Relaxed structures from a DFT study of an interstitial O2 molecule in amorphous In-Ga-Zn oxide (In:Ga:Zn = 5:1:6)

They can include metastable forms and reference structures, such as a clean host or a free molecule. Learned potentials proposed many of the starting structures, and made any amorphous part.

A periodic cell (Ga6In30O92Zn36, net moment 2 μB), relaxed in r2SCAN:
164
Lattice="12.7649 0 0 0 12.7649 0 0 0 12.7649" pbc="T T T"
Zn 3.229 6.727 0.117
O 3.006 4.401 0.254
Zn 7.167 8.32 0.295
O 7.303 10.358 0.395
Ga 1.907 12.746 0.386
Zn 5.904 4.941 0.534
O 8.535 6.93 0.514
Zn 10.259 7.85 0.499
O 5.699 3.018 0.565
O 9.252 12.594 0.57
Zn 3.753 2.71 0.707
O 5.138 6.701 0.67
Zn 8.904 2.443 0.909
O 12.678 4.918 0.878
O 9.551 4.37 0.999
O 10.93 2.058 1.161
Ga 11.291 3.867 1.489
O 1.19 2.526 1.642
O 10.08 9.551 1.636
Zn 1.799 4.713 1.727
O 2.117 6.711 1.709
O 4.049 9.721 1.684
O 5.492 12.609 1.694
In 0.101 7.131 1.838
O 0.554 9.306 1.856
O 11.824 12.335 1.995
In 5.944 10.548 2.108
O 2.212 12.239 2.128
O 7.887 1.687 2.335
Zn 6.049 2.401 2.343
O 10.832 6.74 2.284
O 6.756 8.54 2.287
In 8.862 5.866 2.371
Ga 5.737 7.023 2.392
O 6.791 5.453 2.462
Zn 8.498 12.602 2.459
O 1.319 1.972 2.735
O 3.926 2.432 2.711
In 11.815 10.488 2.845
In 3.879 0.336 3.033
Zn 8.615 9.207 2.967
In 2.505 10.242 2.992
In 11.432 1.226 3.202
O 11.625 3.395 3.267
O 7.703 10.991 3.322
Zn 2.806 6.725 3.548
O 2.137 4.814 3.724
O 8.908 4.266 3.936
O 4.748 6.825 3.868
O 8.758 7.497 4.018
O 0.301 7.213 4.052
O 4.189 11.214 4.051
O 9.575 0.638 4.164
Zn 8.346 2.277 4.236
O 6.372 2.976 4.16
O 0.775 10.591 4.219
Zn 6.98 4.817 4.334
In 10.899 7.432 4.3
O 2.722 8.561 4.377
O 10.888 9.544 4.408
O 0.078 0.972 4.695
In 3.018 3.102 4.711
Ga 10.56 3.988 4.656
O 3.819 1.109 5.037
Zn 0.886 8.781 5.044
Zn 0.656 5.268 5.081
O 11.407 5.511 5.105
In 4.556 8.325 5.347
Zn 7.339 11.051 5.255
Zn 0.554 12.067 5.449
In 5.792 1.808 5.786
O 6.525 9.065 5.821
O 10.641 2.7 5.928
O 1.302 3.459 5.941
O 6.231 12.505 5.939
Zn 9.878 12.622 5.914
O 7.163 5.801 6.003
Zn 12.548 2.156 6.127
In 8.164 7.706 6.134
In 4.162 11.958 6.065
O 7.709 2.543 6.42
O 4.468 3.397 6.384
O 10.281 7.822 6.446
O 8.932 10.848 6.351
O 4.058 6.639 6.499
In 10.952 9.866 6.526
O 11.634 11.883 6.483
Zn 5.315 5.202 6.574
O 2.054 11.929 6.722
O 0.345 9.098 6.919
O 4.111 9.882 6.876
Zn 11.217 6.141 6.959
O 0.379 5.765 7.182
Zn 7.917 4.413 7.373
O 9.744 5.165 7.629
Zn 10.532 3.304 7.791
In 2.157 9.971 7.763
In 5.962 9.423 7.926
O 9.53 0.133 7.999
O 4.207 0.502 7.954
O 12.28 2.569 8.122
In 1.13 3.923 8.062
Zn 0.391 7.456 8.099
In 8.09 1.557 8.217
O 8.039 8.857 8.24
O 6.133 4.574 8.286
Ga 2.325 0.162 8.362
Zn 11.461 12.313 8.43
In 4.283 2.764 8.519
In 3.651 6.592 8.51
In 8.63 10.983 8.572
O 2.978 4.624 8.667
O 2.171 8.04 8.712
O 10.717 10.365 8.657
O 2.148 1.958 8.815
O 5.386 7.73 8.928
O 9.076 3.129 9.045
O 6.463 11.135 8.967
O 6.279 1.8 9.105
O 0.392 12.646 9.248
O 2.697 11.291 9.276
Zn 10.079 5.825 9.425
O 11.687 7.08 9.418
Zn 5.495 12.752 9.389
In 6.373 5.781 9.927
O 8.366 6.368 10.104
Zn 8.207 8.271 10.112
In 11.236 9.016 10.133
In 0.264 1.808 10.206
O 0.752 3.878 10.412
O 0.457 9.47 10.533
Zn 1.192 11.354 10.489
O 4.367 3.061 10.588
O 4.362 6.063 10.574
Zn 1.751 8.034 10.639
O 8.472 11.409 10.726
Zn 9.945 2.915 10.777
O 11.082 1.393 10.867
In 2.836 4.474 10.897
Zn 4.857 8.018 10.899
O 10.562 4.833 11.086
In 6.339 2.687 11.246
O 6.623 8.604 11.214
Zn 6.618 10.635 11.211
O 6.22 0.557 11.422
O 1.652 6.265 11.353
O 9.639 8.787 11.396
In 12.495 5.54 11.526
O 6.959 4.714 11.643
Zn 8.21 0.323 11.688
O 4.811 11.145 11.738
O 8.395 2.246 11.798
O 3.243 8.412 11.787
Zn 8.804 5.415 11.994
O 11.401 11.023 12.04
O 0.625 0.837 12.193
O 1.788 11.052 12.348
O 12.115 7.64 12.598
Zn 3.518 10.084 12.643
In 9.365 10.592 12.614
In 11.367 0.336 12.72
In 0.125 9.729 12.657
Ga 5.011 12.716 12.653
O 3.452 0.928 12.76

A periodic cell (Ga6In30O92Zn36, net moment 2 μB), relaxed in HSE06:
164
Lattice="12.7649 0 0 0 12.7649 0 0 0 12.7649" pbc="T T T"
Zn 3.218 6.72 0.121
O 2.976 4.377 0.249
Zn 7.205 8.323 0.284
O 7.349 10.36 0.389
Ga 1.928 12.703 0.357
Zn 5.92 4.936 0.539
O 8.566 6.931 0.51
Zn 10.285 7.854 0.49
O 5.693 3.013 0.563
O 9.261 12.593 0.56
Zn 3.755 2.697 0.702
O 5.114 6.673 0.689
Zn 8.916 2.433 0.906
O 12.69 4.874 0.932
O 9.56 4.367 1.012
O 10.934 2.054 1.203
Ga 11.279 3.859 1.538
O 1.164 2.423 1.556
O 10.087 9.552 1.618
O 2.109 6.723 1.718
O 4.06 9.751 1.705
O 5.481 12.617 1.7
Zn 1.831 4.735 1.757
O 0.529 9.306 1.843
In 0.103 7.148 1.86
In 5.964 10.556 2.048
O 11.777 12.346 2.044
O 2.229 12.237 2.106
O 6.748 8.546 2.25
O 7.886 1.683 2.327
Zn 6.042 2.372 2.334
O 10.845 6.726 2.298
In 8.875 5.875 2.363
Ga 5.736 7.031 2.386
Zn 8.504 12.601 2.448
O 6.81 5.477 2.454
O 1.23 1.957 2.658
O 3.888 2.42 2.712
In 11.827 10.49 2.835
Zn 8.604 9.214 2.922
In 3.867 0.341 3.043
In 2.528 10.268 3.012
In 11.407 1.223 3.258
O 11.616 3.389 3.304
O 7.683 10.992 3.306
Zn 2.813 6.743 3.551
O 2.159 4.816 3.751
O 8.922 4.275 3.934
O 4.754 6.856 3.867
O 8.762 7.514 3.986
O 6.364 2.976 4.15
O 0.301 7.214 4.054
O 4.144 11.258 4.084
O 9.553 0.649 4.179
Zn 8.342 2.292 4.212
O 0.789 10.611 4.192
Zn 6.991 4.815 4.312
In 10.896 7.431 4.297
O 2.729 8.577 4.386
O 10.947 9.53 4.404
O 0.079 0.977 4.71
In 3.031 3.111 4.735
Ga 10.561 4.012 4.686
O 3.829 1.138 5.043
Zn 0.875 8.807 5.017
Zn 0.659 5.283 5.115
O 11.398 5.537 5.136
Zn 7.316 11.072 5.241
In 4.543 8.319 5.369
Zn 0.549 12.064 5.45
In 5.8 1.823 5.778
O 6.508 9.051 5.831
O 10.653 2.713 5.938
O 6.21 12.525 5.934
Zn 9.855 12.622 5.926
O 1.326 3.458 5.955
O 7.163 5.817 5.973
Zn 12.56 2.175 6.13
In 8.144 7.715 6.079
In 4.149 11.985 6.078
O 8.911 10.851 6.335
O 7.702 2.558 6.421
O 4.482 3.39 6.412
O 10.234 7.847 6.41
O 4.07 6.64 6.521
In 10.923 9.872 6.506
O 11.613 11.87 6.467
Zn 5.33 5.205 6.599
O 2.054 11.935 6.731
O 0.372 9.122 6.902
O 4.118 9.893 6.881
Zn 11.2 6.197 6.997
O 0.391 5.753 7.178
Zn 7.935 4.444 7.344
O 9.753 5.156 7.638
Zn 10.553 3.313 7.797
In 2.173 9.971 7.755
In 5.963 9.416 7.931
O 9.488 0.135 8
O 4.191 0.49 7.973
Zn 0.438 7.466 8.04
O 12.303 2.592 8.141
In 1.141 3.926 8.066
In 8.09 1.593 8.212
O 6.183 4.609 8.287
O 8.032 8.88 8.252
Ga 2.306 0.148 8.375
Zn 11.449 12.298 8.406
In 4.257 2.729 8.524
In 3.657 6.589 8.523
O 10.696 10.374 8.629
In 8.613 10.988 8.562
O 2.977 4.624 8.676
O 2.186 8.041 8.716
O 2.15 1.944 8.822
O 5.374 7.743 8.936
O 6.457 11.13 8.958
O 6.282 1.802 9.098
O 9.112 3.11 9.058
O 11.602 7.136 9.205
O 0.367 12.653 9.244
O 2.649 11.277 9.282
Zn 10.071 5.817 9.441
Zn 5.515 12.755 9.371
In 6.381 5.77 9.939
O 8.362 6.37 10.126
Zn 8.203 8.273 10.115
In 11.22 8.99 10.051
In 0.265 1.795 10.217
O 0.78 3.839 10.46
O 0.411 9.44 10.536
Zn 1.138 11.339 10.491
O 4.384 3.072 10.572
O 4.374 6.054 10.565
Zn 1.738 8.021 10.638
O 8.472 11.406 10.716
Zn 9.947 2.91 10.793
O 11.107 1.42 10.927
In 2.851 4.467 10.898
Zn 4.857 8.011 10.899
O 10.598 4.849 11.097
O 6.623 8.6 11.224
Zn 6.629 10.629 11.217
In 6.336 2.679 11.253
O 1.637 6.241 11.335
O 6.213 0.555 11.42
O 9.677 8.801 11.372
O 6.964 4.701 11.643
In 12.54 5.433 11.619
Zn 8.205 0.317 11.694
O 8.385 2.244 11.8
O 3.236 8.393 11.784
O 4.836 11.12 11.798
Zn 8.811 5.416 11.995
O 11.423 11.05 12.081
O 0.634 0.778 12.176
O 1.776 11.007 12.34
O 12.137 7.601 12.616
In 0.1 9.701 12.647
In 9.397 10.603 12.589
O 3.451 0.916 12.734
Zn 3.508 10.059 12.654
Ga 5.011 12.718 12.655
In 11.385 0.345 12.758

A periodic cell (Ga6In30O92Zn36, charge -1, net moment 1 μB), relaxed in r2SCAN:
164
Lattice="12.7649 0 0 0 12.7649 0 0 0 12.7649" pbc="T T T"
O 3.382 0.912 0.069
Zn 3.285 6.666 0.17
O 3.117 4.529 0.263
Zn 7.13 8.293 0.316
O 7.298 10.367 0.414
Ga 1.812 0.005 0.515
O 8.534 6.912 0.511
Zn 10.259 7.835 0.483
O 9.315 12.558 0.497
O 5.615 2.958 0.599
Zn 5.859 4.887 0.595
O 5.224 6.72 0.693
Zn 8.997 2.404 0.827
Zn 3.638 2.724 0.794
O 12.656 4.988 0.809
O 11.014 2.041 1.045
O 9.575 4.34 0.964
O 1.361 2.685 1.098
Ga 11.338 3.855 1.404
O 10.083 9.542 1.619
O 0.976 1.552 1.667
Zn 1.769 4.645 1.747
O 2.114 6.686 1.726
In 0.101 7.101 1.821
O 4.123 9.674 1.755
O 5.474 12.695 1.753
O 0.55 9.256 1.877
O 11.885 12.261 1.886
In 5.978 10.581 2.141
O 7.995 1.585 2.216
Zn 6.115 2.101 2.227
O 2.237 12.108 2.211
O 10.828 6.731 2.272
O 6.803 8.55 2.317
In 8.874 5.825 2.351
Ga 5.791 7.026 2.433
Zn 8.694 12.538 2.431
O 6.802 5.423 2.49
O 3.726 2.401 2.779
In 11.832 10.454 2.845
Zn 8.653 9.193 2.981
In 2.531 10.175 3.032
In 3.808 0.314 3.104
In 11.736 1.229 3.06
O 11.699 3.393 3.185
O 7.757 11.004 3.324
Zn 2.83 6.695 3.544
O 2.121 4.827 3.749
O 8.946 4.186 3.877
O 4.759 6.846 3.88
O 9.76 0.629 4.045
O 6.444 2.795 4.03
O 8.759 7.448 4.01
Zn 8.438 2.194 4.078
O 0.273 7.216 4.076
O 4.234 11.166 4.105
O 0.758 10.553 4.242
Zn 7.006 4.662 4.308
In 10.894 7.412 4.29
O 2.703 8.519 4.411
O 10.822 9.537 4.374
O 0.314 1.032 4.638
Ga 10.61 3.925 4.583
In 2.947 3.056 4.706
O 3.829 1.068 5.097
Zn 0.654 5.296 5.074
O 11.393 5.468 5.088
Zn 0.882 8.759 5.097
Zn 7.344 11.039 5.252
In 4.546 8.341 5.364
Zn 0.602 12.079 5.423
In 5.805 1.79 5.733
O 6.531 9.041 5.83
Zn 9.897 12.619 5.825
O 10.67 2.659 5.881
O 1.285 3.494 5.953
O 7.164 5.722 5.955
O 6.266 12.488 5.979
Zn 12.577 2.141 6.098
In 8.151 7.645 6.104
In 4.192 11.93 6.115
O 4.482 3.392 6.33
O 8.947 10.855 6.327
O 7.68 2.55 6.418
O 10.272 7.81 6.427
O 11.642 11.887 6.394
Zn 5.306 5.195 6.543
O 4.079 6.653 6.518
In 10.95 9.862 6.5
O 2.069 11.894 6.732
Zn 11.21 6.125 6.932
O 4.101 9.865 6.936
O 0.326 9.109 6.956
O 0.359 5.803 7.198
Zn 7.9 4.385 7.391
O 9.726 5.189 7.628
Zn 10.508 3.311 7.726
O 9.518 0.13 7.95
In 5.966 9.398 7.943
In 2.131 10.001 7.862
O 4.2 0.493 7.968
O 12.262 2.609 8.084
In 1.125 3.957 8.06
In 8.058 1.529 8.19
Zn 0.361 7.479 8.157
O 8.042 8.851 8.239
Ga 2.297 0.175 8.348
O 6.1 4.563 8.281
Zn 11.449 12.317 8.341
In 4.287 2.772 8.49
In 3.646 6.603 8.523
In 8.624 10.98 8.55
O 10.713 10.38 8.628
O 2.147 1.988 8.746
O 2.983 4.636 8.656
O 2.168 8.05 8.732
O 9.053 3.12 8.98
O 5.389 7.719 8.959
O 6.448 11.129 8.97
O 6.275 1.78 9.134
O 0.376 12.676 9.104
Zn 10.063 5.888 9.412
O 2.661 11.358 9.353
Zn 5.473 12.742 9.394
O 11.668 7.135 9.481
In 6.343 5.729 9.951
In 0.233 1.809 10.106
O 8.323 6.341 10.106
Zn 8.189 8.253 10.109
In 11.27 9.127 10.187
O 0.745 3.862 10.397
O 0.518 9.548 10.521
O 4.342 3.052 10.567
O 4.355 6.054 10.588
Zn 1.188 11.552 10.63
Zn 9.912 2.926 10.717
Zn 1.771 8.079 10.675
O 8.453 11.392 10.71
O 11.065 1.414 10.817
In 2.822 4.475 10.907
Zn 4.863 7.998 10.933
O 10.536 4.836 11.044
O 6.622 8.615 11.231
Zn 6.591 10.638 11.236
In 6.287 2.657 11.28
O 1.619 6.268 11.254
O 9.624 8.757 11.371
O 6.173 0.531 11.464
In 12.464 5.591 11.457
Zn 8.179 0.299 11.672
O 8.374 2.22 11.747
O 6.925 4.677 11.686
O 4.803 11.114 11.834
O 0.65 0.475 11.867
O 3.259 8.363 11.858
Zn 8.781 5.399 11.984
O 11.379 10.925 11.952
O 1.823 11.008 12.497
In 11.377 0.278 12.602
O 12.114 7.668 12.581
In 9.345 10.545 12.59
In 0.165 9.725 12.67
Zn 3.515 10.038 12.735
Ga 4.935 12.72 12.692

A periodic cell (Ga6In30O92Zn36, charge -1, net moment 1 μB), relaxed in HSE06:
164
Lattice="12.7649 0 0 0 12.7649 0 0 0 12.7649" pbc="T T T"
O 3.378 0.913 0.053
Zn 3.282 6.645 0.181
O 3.081 4.515 0.251
Zn 7.16 8.294 0.309
O 7.338 10.369 0.409
O 8.558 6.911 0.506
Zn 10.279 7.843 0.476
O 9.321 12.558 0.483
Ga 1.825 12.751 0.499
O 5.619 2.957 0.595
Zn 5.89 4.883 0.6
O 5.208 6.693 0.712
Zn 9.003 2.399 0.811
Zn 3.645 2.723 0.796
O 12.653 4.962 0.844
O 9.583 4.338 0.969
O 11.009 2.034 1.07
O 1.345 2.656 1.149
Ga 11.331 3.839 1.435
O 10.086 9.547 1.604
O 0.955 1.537 1.671
O 2.1 6.677 1.73
Zn 1.769 4.642 1.77
In 0.101 7.111 1.827
O 4.132 9.707 1.776
O 5.462 12.707 1.759
O 0.519 9.25 1.859
O 11.836 12.264 1.923
In 5.995 10.592 2.083
O 7.997 1.58 2.197
Zn 6.118 2.075 2.215
O 2.26 12.11 2.192
In 8.889 5.83 2.337
O 10.836 6.727 2.277
O 6.792 8.553 2.286
Ga 5.793 7.028 2.431
Zn 8.706 12.537 2.42
O 6.825 5.442 2.486
O 3.714 2.406 2.79
In 11.845 10.45 2.838
Zn 8.636 9.198 2.933
In 3.795 0.331 3.115
In 11.716 1.222 3.088
In 2.565 10.208 3.064
O 11.687 3.379 3.207
O 7.736 11.005 3.307
Zn 2.833 6.708 3.54
O 2.136 4.833 3.773
O 8.961 4.19 3.867
O 4.764 6.868 3.878
Zn 8.443 2.202 4.039
O 6.452 2.786 4.022
O 8.766 7.464 3.976
O 9.745 0.636 4.053
O 0.27 7.218 4.069
O 4.191 11.217 4.134
O 0.777 10.568 4.215
Zn 7.025 4.654 4.29
In 10.895 7.416 4.279
O 2.715 8.533 4.417
O 10.88 9.526 4.38
Ga 10.613 3.941 4.599
O 0.284 1.016 4.651
In 2.967 3.071 4.721
O 3.838 1.097 5.101
Zn 0.658 5.306 5.096
O 11.387 5.488 5.093
Zn 0.874 8.777 5.067
Zn 7.33 11.06 5.239
In 4.536 8.323 5.387
Zn 0.592 12.065 5.43
In 5.815 1.801 5.725
O 6.519 9.015 5.842
Zn 9.888 12.613 5.831
O 10.684 2.677 5.889
O 7.171 5.728 5.931
O 1.31 3.485 5.962
In 8.134 7.642 6.04
O 6.247 12.504 5.969
Zn 12.588 2.16 6.095
In 4.181 11.956 6.125
O 8.934 10.857 6.312
O 7.668 2.562 6.43
O 4.498 3.386 6.355
O 10.228 7.821 6.396
O 11.627 11.869 6.394
O 4.092 6.648 6.542
In 10.925 9.859 6.493
Zn 5.326 5.194 6.573
O 2.068 11.897 6.739
Zn 11.196 6.158 6.939
O 0.346 9.125 6.937
O 4.111 9.874 6.932
O 0.361 5.79 7.188
Zn 7.92 4.403 7.382
O 9.742 5.179 7.641
Zn 10.529 3.318 7.733
In 2.147 9.995 7.844
In 5.969 9.393 7.946
O 9.483 0.126 7.957
O 4.184 0.483 7.981
O 12.285 2.626 8.1
In 1.135 3.955 8.059
Zn 0.39 7.483 8.114
In 8.056 1.552 8.188
O 6.146 4.597 8.289
O 8.033 8.883 8.263
Zn 11.438 12.298 8.334
Ga 2.281 0.161 8.359
In 4.262 2.741 8.491
In 3.647 6.6 8.537
In 8.609 10.983 8.546
O 10.696 10.383 8.612
O 2.981 4.635 8.659
O 2.179 8.052 8.73
O 2.15 1.975 8.751
O 9.079 3.102 8.983
O 5.369 7.739 8.97
O 6.439 11.126 8.959
O 6.276 1.781 9.126
O 0.359 12.685 9.11
O 11.611 7.187 9.333
O 2.622 11.338 9.349
Zn 10.062 5.899 9.423
Zn 5.488 12.745 9.378
In 6.349 5.728 9.963
In 0.236 1.802 10.115
O 8.32 6.35 10.123
Zn 8.182 8.262 10.119
In 11.26 9.104 10.131
O 0.768 3.825 10.431
O 4.355 3.063 10.548
O 0.482 9.522 10.533
O 4.363 6.048 10.58
Zn 1.152 11.534 10.631
Zn 9.915 2.918 10.72
Zn 1.758 8.065 10.674
O 8.444 11.389 10.704
O 11.092 1.435 10.86
In 2.831 4.468 10.901
Zn 4.852 7.995 10.937
O 10.564 4.847 11.046
O 1.596 6.242 11.209
O 6.613 8.611 11.244
Zn 6.595 10.633 11.245
In 6.282 2.653 11.278
O 9.65 8.775 11.359
O 6.16 0.533 11.464
In 12.496 5.502 11.52
Zn 8.167 0.293 11.678
O 8.363 2.217 11.738
O 6.931 4.666 11.679
O 0.651 0.466 11.877
O 3.244 8.343 11.867
O 4.821 11.097 11.897
Zn 8.789 5.402 11.979
O 11.394 10.954 11.975
O 1.802 10.987 12.495
In 11.389 0.285 12.627
O 12.129 7.635 12.583
In 9.372 10.557 12.568
In 0.139 9.709 12.661
Zn 3.494 10.021 12.748
Ga 4.928 12.727 12.696

A periodic cell (Ga6In30O92Zn36, charge -2), relaxed in r2SCAN:
164
Lattice="12.7649 0 0 0 12.7649 0 0 0 12.7649" pbc="T T T"
Zn 3.199 6.602 0.122
O 2.991 4.434 0.221
Ga 1.89 0.028 0.342
Zn 7.106 8.326 0.373
O 7.255 10.364 0.445
O 5.67 3.001 0.51
Zn 5.857 4.912 0.524
O 8.508 6.931 0.523
Zn 10.238 7.859 0.514
O 9.273 12.605 0.521
O 5.124 6.674 0.701
Zn 8.99 2.395 0.837
Zn 3.68 2.725 0.795
O 12.653 4.961 0.769
O 11.087 2.104 0.983
O 9.523 4.358 0.956
Ga 11.283 3.918 1.372
Zn 1.693 4.52 1.743
O 2.059 6.618 1.686
O 10.068 9.579 1.652
O 4.036 9.692 1.697
O 5.43 12.632 1.708
O 1.493 2.461 1.841
In 0.084 7.112 1.802
O 0.534 9.305 1.856
O 11.947 12.354 1.855
O 2.185 12.203 2.059
In 5.879 10.589 2.218
O 7.96 1.697 2.26
Zn 6.116 2.379 2.287
O 10.816 6.72 2.263
O 6.698 8.546 2.342
In 8.848 5.854 2.359
Ga 5.717 6.998 2.429
Zn 8.489 12.604 2.408
O 6.794 5.452 2.5
In 12.403 1.433 2.716
O 4.152 2.495 2.727
In 11.811 10.54 2.818
In 3.742 0.442 3.01
Zn 8.568 9.236 2.992
In 2.501 10.26 2.985
O 11.724 3.44 3.139
O 1.666 1.925 3.25
O 7.706 11.013 3.292
Zn 2.764 6.723 3.489
O 2.107 4.87 3.772
O 8.956 4.227 3.879
O 4.681 6.78 3.867
O 0.245 7.232 4.041
O 8.761 7.526 4.009
O 4.183 11.271 3.999
O 6.46 2.99 4.125
Zn 8.322 2.237 4.213
O 0.767 10.648 4.197
In 10.879 7.422 4.291
O 9.017 0.407 4.435
Zn 7.045 4.82 4.379
O 2.663 8.563 4.352
O 10.941 9.558 4.393
Ga 10.615 3.894 4.537
In 2.985 3.109 4.61
O 12.382 0.817 4.723
O 3.831 1.113 5.044
Zn 0.819 8.816 5.011
Zn 0.657 5.299 5.075
O 11.401 5.431 5.075
Zn 7.841 11.664 5.205
In 4.453 8.251 5.372
Zn 10.538 0.438 5.53
Zn 0.515 12.031 5.513
In 5.778 1.874 5.729
O 10.607 2.587 5.838
O 1.294 3.439 5.948
O 6.35 8.826 5.931
O 7.19 5.821 6.02
In 4.235 11.966 6.029
O 6.295 12.606 5.989
Zn 12.616 2.191 6.056
In 8.174 7.883 6.144
O 4.45 3.434 6.345
O 10.31 7.798 6.427
O 8.758 10.392 6.362
O 7.667 2.622 6.452
Zn 5.323 5.243 6.547
O 3.957 6.584 6.529
In 10.856 9.912 6.504
O 11.578 11.902 6.545
O 2.056 11.963 6.677
Zn 11.194 6.101 6.909
O 0.316 9.13 6.898
O 4.049 9.911 6.85
O 0.361 5.785 7.17
Zn 7.891 4.426 7.386
O 9.764 5.118 7.636
Zn 10.489 3.258 7.727
In 2.121 9.988 7.74
O 4.195 0.499 7.937
In 5.891 9.379 7.922
O 12.247 2.564 8.04
In 8.04 1.48 8.132
In 1.099 3.932 8.052
Zn 0.334 7.488 8.089
O 9.397 12.756 8.123
Ga 2.325 0.162 8.319
O 6.081 4.593 8.291
O 7.953 8.769 8.356
In 4.296 2.775 8.468
In 3.588 6.571 8.543
Zn 11.305 12.301 8.509
In 8.546 10.868 8.556
O 2.949 4.599 8.664
O 2.129 8.054 8.699
O 10.665 10.306 8.666
O 2.106 1.941 8.779
O 9.043 3.054 8.974
O 5.285 7.735 8.993
O 6.383 11.086 8.983
O 6.264 1.787 9.097
O 0.32 12.608 9.187
O 2.661 11.305 9.254
Zn 10.055 5.831 9.407
Zn 5.479 12.742 9.372
O 11.677 7.069 9.468
In 6.328 5.784 9.936
In 0.238 1.776 10.12
O 8.342 6.332 10.112
Zn 8.157 8.235 10.207
In 11.212 9.026 10.181
O 0.702 3.848 10.352
O 4.341 3.029 10.536
O 0.445 9.479 10.522
Zn 1.153 11.381 10.468
O 4.323 6.023 10.611
Zn 1.736 8.045 10.637
O 11.037 1.33 10.734
Zn 9.916 2.883 10.695
O 8.406 11.329 10.75
In 2.8 4.415 10.883
Zn 4.798 7.977 10.965
O 10.528 4.797 11.051
In 6.307 2.664 11.228
O 1.612 6.238 11.232
Zn 6.556 10.6 11.246
O 6.564 8.561 11.29
O 6.196 0.53 11.416
In 12.456 5.564 11.428
O 9.61 8.752 11.436
Zn 8.185 0.291 11.618
O 6.932 4.697 11.632
O 8.392 2.211 11.748
O 4.761 11.137 11.757
O 3.182 8.364 11.86
Zn 8.771 5.402 11.984
O 11.35 10.966 11.985
O 0.603 0.785 12.069
O 1.776 11.066 12.32
In 11.339 0.3 12.59
O 12.092 7.677 12.58
In 9.305 10.572 12.627
O 3.441 0.954 12.73
In 0.131 9.748 12.655
Zn 3.484 10.066 12.668
Ga 4.985 12.716 12.665

A periodic cell (Ga6In30O92Zn36, charge -2), relaxed in HSE06:
164
Lattice="12.7649 0 0 0 12.7649 0 0 0 12.7649" pbc="T T T"
Zn 3.195 6.593 0.137
O 2.98 4.429 0.212
Ga 1.895 0.003 0.336
Zn 7.14 8.321 0.359
O 7.292 10.358 0.436
O 5.655 3 0.501
Zn 5.867 4.908 0.519
O 8.537 6.929 0.515
Zn 10.258 7.869 0.504
O 9.28 12.603 0.51
O 5.114 6.656 0.716
Zn 8.991 2.396 0.825
Zn 3.667 2.715 0.793
O 12.647 4.938 0.796
O 11.086 2.095 1.02
O 9.535 4.356 0.961
Ga 11.28 3.902 1.405
O 10.072 9.587 1.634
O 2.044 6.606 1.697
O 4.041 9.728 1.717
O 5.419 12.623 1.706
Zn 1.696 4.521 1.757
In 0.085 7.129 1.814
O 0.51 9.308 1.842
O 1.49 2.474 1.864
O 11.92 12.368 1.902
O 2.191 12.209 2.058
O 7.946 1.692 2.235
In 5.909 10.588 2.153
Zn 6.1 2.358 2.276
In 8.866 5.86 2.347
O 10.824 6.722 2.273
O 6.704 8.546 2.312
Ga 5.729 7.002 2.424
Zn 8.501 12.604 2.394
O 6.818 5.468 2.491
In 12.402 1.43 2.748
O 4.142 2.474 2.724
In 11.818 10.535 2.811
In 3.74 0.437 3.021
Zn 8.57 9.246 2.971
In 2.52 10.283 3.011
O 1.652 1.947 3.238
O 11.72 3.43 3.165
O 7.69 11.018 3.275
Zn 2.778 6.723 3.488
O 2.123 4.871 3.8
O 8.972 4.221 3.866
O 4.694 6.805 3.862
O 0.235 7.244 4.039
O 8.764 7.527 3.991
O 4.132 11.309 4.033
O 6.458 2.98 4.119
Zn 8.319 2.237 4.17
O 0.767 10.648 4.179
In 10.877 7.432 4.285
O 9.021 0.417 4.413
Zn 7.062 4.806 4.354
O 2.678 8.569 4.354
O 10.941 9.563 4.382
In 2.969 3.096 4.618
Ga 10.618 3.91 4.555
O 12.4 0.823 4.749
O 3.826 1.141 5.046
Zn 0.826 8.824 5.001
Zn 0.661 5.305 5.096
O 11.395 5.45 5.082
Zn 7.815 11.695 5.186
In 4.452 8.242 5.385
Zn 10.545 0.458 5.504
Zn 0.504 12.006 5.521
In 5.78 1.887 5.727
O 10.62 2.598 5.843
O 6.354 8.784 5.943
O 1.309 3.437 5.965
O 7.194 5.803 5.999
In 4.216 11.99 6.04
O 6.263 12.628 5.97
Zn 12.625 2.2 6.077
In 8.151 7.815 6.11
O 4.458 3.417 6.38
O 10.271 7.816 6.397
O 8.734 10.462 6.372
O 7.659 2.621 6.46
O 3.978 6.585 6.546
In 10.792 9.929 6.478
O 11.55 11.893 6.526
Zn 5.33 5.228 6.576
O 2.051 11.959 6.686
O 4.069 9.916 6.849
Zn 11.188 6.136 6.918
O 0.357 9.142 6.889
O 0.364 5.779 7.163
Zn 7.905 4.427 7.388
O 9.773 5.125 7.638
Zn 10.502 3.271 7.728
In 2.15 9.977 7.733
In 5.912 9.365 7.918
O 4.173 0.484 7.951
In 8.039 1.504 8.141
O 12.261 2.59 8.058
In 1.105 3.94 8.06
Zn 0.371 7.496 8.052
O 9.376 0.011 8.179
Ga 2.302 0.146 8.33
O 6.122 4.625 8.3
O 7.964 8.783 8.352
In 4.261 2.736 8.472
Zn 11.297 12.286 8.487
In 3.6 6.571 8.551
O 10.652 10.309 8.639
In 8.535 10.883 8.551
O 2.945 4.604 8.67
O 2.149 8.05 8.71
O 2.104 1.928 8.783
O 9.058 3.058 8.972
O 5.282 7.745 8.997
O 6.381 11.076 8.969
O 6.258 1.778 9.092
O 0.303 12.619 9.192
O 11.638 7.105 9.341
O 2.622 11.289 9.256
Zn 10.054 5.84 9.415
Zn 5.487 12.733 9.355
In 6.336 5.782 9.948
In 0.241 1.77 10.136
O 8.339 6.338 10.126
In 11.204 9.002 10.111
Zn 8.158 8.243 10.203
O 0.728 3.82 10.378
O 4.347 3.039 10.518
O 0.41 9.459 10.531
Zn 1.116 11.364 10.47
O 4.333 6.022 10.6
Zn 1.722 8.033 10.642
Zn 9.908 2.881 10.696
O 8.397 11.323 10.747
O 11.062 1.367 10.786
In 2.814 4.418 10.88
Zn 4.793 7.979 10.961
O 10.553 4.811 11.05
In 6.295 2.657 11.229
O 1.591 6.219 11.21
O 6.564 8.554 11.292
Zn 6.56 10.591 11.251
O 6.184 0.528 11.418
O 9.644 8.769 11.411
In 12.485 5.482 11.483
Zn 8.172 0.285 11.629
O 6.935 4.685 11.627
O 8.377 2.21 11.741
O 4.773 11.115 11.796
O 3.174 8.346 11.864
Zn 8.776 5.404 11.98
O 11.367 11.001 12.015
O 0.608 0.768 12.077
O 1.757 11.042 12.323
In 11.352 0.313 12.618
O 12.11 7.655 12.595
In 0.101 9.733 12.647
In 9.332 10.581 12.6
O 3.433 0.941 12.719
Zn 3.465 10.048 12.678
Ga 4.975 12.713 12.664
